Relaxed point defects in Al2SiTe (I-42d)

Each is one defect in a periodic cell, named by the atoms that it adds and removes. Nearby atoms may have rearranged, and its site needn't be the most stable one. Unless it was free, the lattice is the bulk crystal's, which may come from another functional.

Cd in place of one Al atom (Al23CdSi12Te12, charge -1), relaxed in r2SCAN:
48
Lattice="2.979 -8.9369 -5.9568 2.979 8.9369 -5.9568 8.9369 -2.979 5.9568" pbc="T T T"
Si 5.965 -2.944 -8.941
Te 9.019 -0.039 -8.863
Si 5.894 3.072 -8.843
Al 4.511 -4.186 -7.443
Al 7.487 -1.755 -7.447
Al 4.446 1.806 -7.408
Te 6.05 -5.9 -6.018
Si 2.995 -2.98 -5.961
Te 5.969 0.006 -5.959
Si 8.963 -2.967 -5.941
Te 5.942 5.983 -5.936
Cd 4.086 -7.437 -4.468
Al 7.747 -4.472 -4.48
Al 13.681 -4.471 -4.51
Al 4.208 -1.484 -4.473
Al 10.188 -1.478 -4.466
Al 7.736 1.497 -4.479
Al 4.186 4.485 -4.463
Si 8.945 -5.966 -2.974
Te 5.963 -2.986 -2.982
Te 11.938 -2.97 -2.977
Si 2.987 -0.006 -2.978
Si 8.939 -0.004 -2.986
Te 5.97 2.982 -3.002
Te 11.888 2.968 -3.006
Al 10.393 -10.729 -1.526
Al 7.474 -7.205 -1.475
Al 4.451 -4.718 -1.456
Al 10.448 -4.742 -1.5
Al 1.468 -1.235 -1.52
Al 7.444 -1.222 -1.495
Al 4.474 1.243 -1.496
Al 10.412 1.222 -1.487
Al 7.451 4.745 -1.493
Si 11.851 5.891 -0.1
Te 8.981 -8.939 0.02
Si 5.973 -5.958 -0.018
Te 8.944 -2.983 0
Si 5.946 -0.012 -0.009
Si 11.875 0.011 0.032
Te 8.908 2.959 0.007
Al 10.709 -7.423 1.517
Al 7.173 -4.478 1.481
Al 4.718 -1.477 1.504
Al 10.681 -1.488 1.517
Al 7.161 1.47 1.49
Si 5.936 -2.992 2.935
Te 8.928 0.002 2.996

Cd in place of one Al atom (Al23CdSi12Te12, charge +1), relaxed in r2SCAN:
48
Lattice="2.979 -8.9369 -5.9568 2.979 8.9369 -5.9568 8.9369 -2.979 5.9568" pbc="T T T"
Si 5.968 -2.948 -8.942
Te 9.017 -0.039 -8.819
Si 5.852 3.065 -8.812
Al 4.517 -4.192 -7.456
Al 7.472 -1.765 -7.441
Al 4.435 1.73 -7.398
Te 6.033 -5.893 -5.985
Si 3.007 -2.965 -5.971
Si 8.964 -2.975 -5.935
Te 5.962 -0.009 -5.932
Te 5.929 5.977 -5.94
Cd 4.15 -7.488 -4.48
Al 7.745 -4.465 -4.476
Al 13.643 -4.489 -4.496
Al 4.202 -1.493 -4.457
Al 10.181 -1.48 -4.473
Al 7.727 1.498 -4.48
Al 4.198 4.476 -4.464
Si 8.952 -5.963 -2.971
Te 5.967 -2.982 -2.972
Te 11.917 -2.979 -2.971
Si 2.987 0.016 -2.972
Si 8.938 -0.001 -2.985
Te 5.964 2.982 -2.994
Si 8.907 5.937 -3.015
Al 10.382 -10.701 -1.564
Al 7.494 -7.192 -1.476
Al 4.48 -4.712 -1.47
Al 10.434 -4.736 -1.5
Al 1.494 -1.196 -1.506
Al 7.45 -1.217 -1.497
Al 10.421 1.228 -1.515
Al 4.471 1.257 -1.502
Al 7.445 4.733 -1.497
Si 11.796 5.906 -0.069
Te 8.973 -8.951 0.015
Si 5.977 -5.967 -0.005
Te 8.944 -2.976 0.004
Si 5.946 0.006 -0.007
Si 11.879 0.029 0.027
Te 8.913 2.954 0.001
Al 10.72 -7.439 1.44
Al 7.186 -4.473 1.457
Al 4.719 -1.47 1.468
Al 10.682 -1.48 1.5
Al 7.17 1.475 1.482
Te 8.949 -5.955 2.974
Te 8.934 0.014 2.994

Cd in place of one Al atom (Al23CdSi12Te12, atomic moments summing to 0.4 μB), relaxed in r2SCAN:
48
Lattice="2.979 -8.9369 -5.9568 2.979 8.9369 -5.9568 8.9369 -2.979 5.9568" pbc="T T T"
Si 5.967 -2.947 -8.947
Te 9.006 -0.036 -8.852
Si 5.851 3.068 -8.831
Al 4.513 -4.188 -7.456
Al 7.479 -1.763 -7.446
Al 4.429 1.747 -7.4
Te 6.04 -5.892 -6.01
Si 3.005 -2.97 -5.974
Te 5.965 -0.005 -5.95
Te 5.927 5.971 -5.96
Si 8.96 -2.973 -5.943
Cd 4.112 -7.471 -4.503
Al 7.748 -4.471 -4.48
Al 13.647 -4.49 -4.496
Al 4.202 -1.488 -4.464
Al 10.176 -1.483 -4.47
Al 7.727 1.497 -4.479
Al 4.19 4.479 -4.465
Si 8.949 -5.968 -2.98
Te 5.965 -2.985 -2.986
Te 11.917 -2.982 -2.976
Si 2.987 0.01 -2.981
Si 8.935 -0.004 -2.99
Te 5.962 2.983 -3.003
Si 8.9 5.936 -3.031
Al 10.375 -10.711 -1.564
Al 7.478 -7.195 -1.487
Al 4.474 -4.719 -1.475
Al 10.435 -4.746 -1.5
Al 1.482 -1.206 -1.516
Al 7.445 -1.22 -1.498
Al 4.475 1.249 -1.502
Al 10.413 1.222 -1.503
Al 7.442 4.737 -1.498
Si 11.791 5.887 -0.097
Te 8.964 -8.951 0
Si 5.972 -5.969 -0.018
Te 8.945 -2.98 -0.006
Si 5.943 -0.005 -0.014
Si 11.877 0.02 0.024
Te 8.909 2.956 -0.007
Al 10.705 -7.433 1.449
Al 7.177 -4.474 1.457
Al 4.709 -1.48 1.471
Al 10.679 -1.485 1.504
Al 7.164 1.471 1.48
Te 8.931 -5.964 2.961
Te 8.93 0.009 2.986
